Relaxed crystal structures

V2Zn4O (P-3m1), relaxed in r2SCAN:
{"group": "P-3m1", "cell": {"a": 2.786, "c": 13.381}, "sites": [["O", "1a", 0, 0, 0], ["V", "2d", "1/3", "2/3", 0.1009], ["Zn", "2d", "2/3", "1/3", 0.2617], ["Zn", "2d", "1/3", "2/3", 0.4207]]}

V4Zn2O (P4/mmm), relaxed in r2SCAN:
{"group": "P4/mmm", "cell": {"a": 2.832, "c": 11.526}, "sites": [["O", "1a", 0, 0, 0], ["V", "1c", 0.5, 0.5, 0], ["V", "2g", 0, 0, 0.1799], ["Zn", "2h", 0.5, 0.5, 0.3397], ["V", "1b", 0, 0, 0.5]]}

V4Zn2O (P4/mmm), no spin, relaxed in r2SCAN:
{"group": "P4/mmm", "cell": {"a": 2.759, "c": 11.303}, "sites": [["O", "1a", 0, 0, 0], ["V", "1c", 0.5, 0.5, 0], ["V", "2g", 0, 0, 0.1789], ["Zn", "2h", 0.5, 0.5, 0.3386], ["V", "1b", 0, 0, 0.5]]}

Ti2Zn4O (P-3m1), relaxed in r2SCAN:
{"group": "P-3m1", "cell": {"a": 2.85, "c": 13.345}, "sites": [["O", "1a", 0, 0, 0], ["Ti", "2d", "1/3", "2/3", 0.1002], ["Zn", "2d", "2/3", "1/3", 0.2643], ["Zn", "2d", "1/3", "2/3", 0.4215]]}

Ti2Cd4O (P-3m1), relaxed in r2SCAN:
{"group": "P-3m1", "cell": {"a": 3.086, "c": 14.379}, "sites": [["O", "1a", 0, 0, 0], ["Ti", "2d", "1/3", "2/3", 0.0779], ["Cd", "2d", "2/3", "1/3", 0.2402], ["Cd", "2d", "1/3", "2/3", 0.4132]]}

Ti2Cd4O (P-3m1), relaxed in r2SCAN:
{"group": "P-3m1", "cell": {"a": 2.996, "c": 31.326}, "sites": [["Ti", "2d", "1/3", "2/3", 0.0363], ["O", "2c", 0, 0, 0.0755], ["Ti", "2d", "2/3", "1/3", 0.1146], ["Cd", "2d", "1/3", "2/3", 0.1904], ["Cd", "2d", "2/3", "1/3", 0.2747], ["Cd", "2d", "1/3", "2/3", 0.3627], ["Cd", "2d", "2/3", "1/3", 0.4538]]}

Ti2Hg4O (P-3m1), relaxed in r2SCAN:
{"group": "P-3m1", "cell": {"a": 3.255, "c": 13.784}, "sites": [["O", "1a", 0, 0, 0], ["Ti", "2d", "1/3", "2/3", 0.0688], ["Hg", "2d", "2/3", "1/3", 0.2293], ["Hg", "2d", "1/3", "2/3", 0.4089]]}

Zr2Cd4O (P-3m1), relaxed in r2SCAN:
{"group": "P-3m1", "cell": {"a": 3.241, "c": 14.67}, "sites": [["O", "1a", 0, 0, 0], ["Zr", "2d", "1/3", "2/3", 0.0891], ["Cd", "2d", "2/3", "1/3", 0.2557], ["Cd", "2d", "1/3", "2/3", 0.4185]]}

Zr2Cd4O (R-3m), relaxed in r2SCAN:
{"group": "R-3m", "cell": {"a": 3.164, "c": 45.625}, "sites": [["O", "3a", 0, 0, 0], ["Zr", "6c", 0, 0, 0.3018], ["Cd", "6c", 0, 0, 0.0861], ["Cd", "6c", 0, 0, 0.1935]]}

V2Zn4O (R-3m), relaxed in r2SCAN:
{"group": "R-3m", "cell": {"a": 2.76, "c": 40.52}, "sites": [["O", "3a", 0, 0, 0], ["V", "6c", 0, 0, 0.2998], ["Zn", "6c", 0, 0, 0.0871], ["Zn", "6c", 0, 0, 0.1932]]}
